Relaxed point defects in NaMg2GaTe4 (Pmn21)

Each is one defect in a periodic cell, named by the atoms that it adds and removes. Nearby atoms may have rearranged, and its site needn't be the most stable one. Unless it was free, the lattice is the bulk crystal's, which may come from another functional.

Na in place of one Mg atom (Ga12Mg23Na13Te48, charge -1), relaxed in r2SCAN+rVV10:
96
Lattice="9.4941 7.6866 -7.3982 -9.4941 7.6866 -7.3982 0 15.3732 7.3982" pbc="T T T"
Te 0.013 14.217 -11.752
Mg -2.319 12.829 -11.058
Mg 2.351 12.833 -11.086
Ga 0.038 16.753 -10.994
Te 0.046 9.302 -8.458
Te -0.012 16.947 -8.371
Te 0.014 24.678 -8.446
Te -2.591 12.84 -8.284
Te 2.621 12.827 -8.298
Te -2.567 20.543 -8.288
Te 2.599 20.519 -8.259
Te -4.564 8.744 -8.156
Te 4.725 8.796 -8.093
Te 4.779 16.486 -8.073
Te -4.702 16.572 -8.063
Mg 7.068 10.142 -7.362
Na -7.019 10.209 -7.401
Mg -2.372 10.197 -7.383
Mg 2.43 10.21 -7.369
Ga -4.766 14.016 -7.399
Ga 4.786 13.953 -7.366
Na 0.018 14.095 -7.431
Mg 2.427 17.874 -7.404
Na 0.022 21.828 -7.436
Na 0.026 29.521 -7.423
Mg -2.389 17.928 -7.342
Te -4.725 6.023 -4.764
Te 4.76 6.023 -4.766
Te -4.753 13.735 -4.769
Te -4.741 21.409 -4.755
Te 4.763 13.72 -4.747
Te 4.764 21.419 -4.734
Te -2.149 10.212 -4.587
Te 2.161 10.193 -4.584
Te 7.351 10.168 -4.564
Te -7.338 17.891 -4.593
Te -2.145 17.888 -4.563
Te 2.173 17.883 -4.609
Te 7.343 17.88 -4.584
Te -2.147 25.579 -4.595
Te 2.163 25.576 -4.602
Te -0.018 6.529 -4.404
Te -7.319 10.184 -4.448
Te 0.008 14.202 -4.381
Te 0.013 21.9 -4.389
Na -4.75 16.57 -3.754
Na -4.762 24.276 -3.756
Mg -2.331 5.109 -3.675
Mg 2.335 5.158 -3.665
Na -4.736 8.864 -3.733
Na 4.748 8.864 -3.719
Ga -0.006 9.052 -3.664
Mg -7.143 12.795 -3.651
Mg -2.351 12.835 -3.683
Mg 2.349 12.819 -3.679
Mg 7.175 12.793 -3.677
Na 4.75 16.573 -3.744
Ga 0.022 16.737 -3.671
Mg -7.159 20.516 -3.662
Mg -2.324 20.517 -3.668
Mg 2.344 20.502 -3.678
Mg 7.187 20.51 -3.676
Na 4.754 24.276 -3.743
Ga 0.009 24.435 -3.671
Te -0.101 1.57 -1.083
Te 0.003 9.318 -1.05
Te 0.033 16.955 -1.059
Te -2.575 5.098 -0.885
Te 2.567 5.33 -0.939
Te -2.592 12.834 -0.893
Te 2.608 12.833 -0.899
Te -2.535 20.439 -0.901
Te -6.855 20.536 -0.89
Te 2.592 20.5 -0.895
Te 6.919 20.51 -0.897
Te -4.754 16.491 -0.701
Te 4.752 16.509 -0.687
Na 0.012 14.119 -0.059
Na -0.02 6.469 -0.018
Mg -2.402 10.214 0.029
Mg 2.427 10.205 0.02
Ga -4.744 13.974 0.05
Ga 4.76 13.977 0.033
Mg -2.395 17.842 -0.004
Mg -7.066 17.918 0.015
Mg 7.092 17.893 0.023
Ga 4.754 21.643 0.028
Ga -4.655 21.665 0.01
Na -0.001 21.831 -0.045
Mg 2.416 17.888 0.056
Te -2.173 17.877 2.76
Te 2.114 17.891 2.827
Te 0.011 6.516 3.032
Te 0.009 14.195 2.974
Ga 0.007 9.046 3.736
Ga -0.055 16.721 3.757
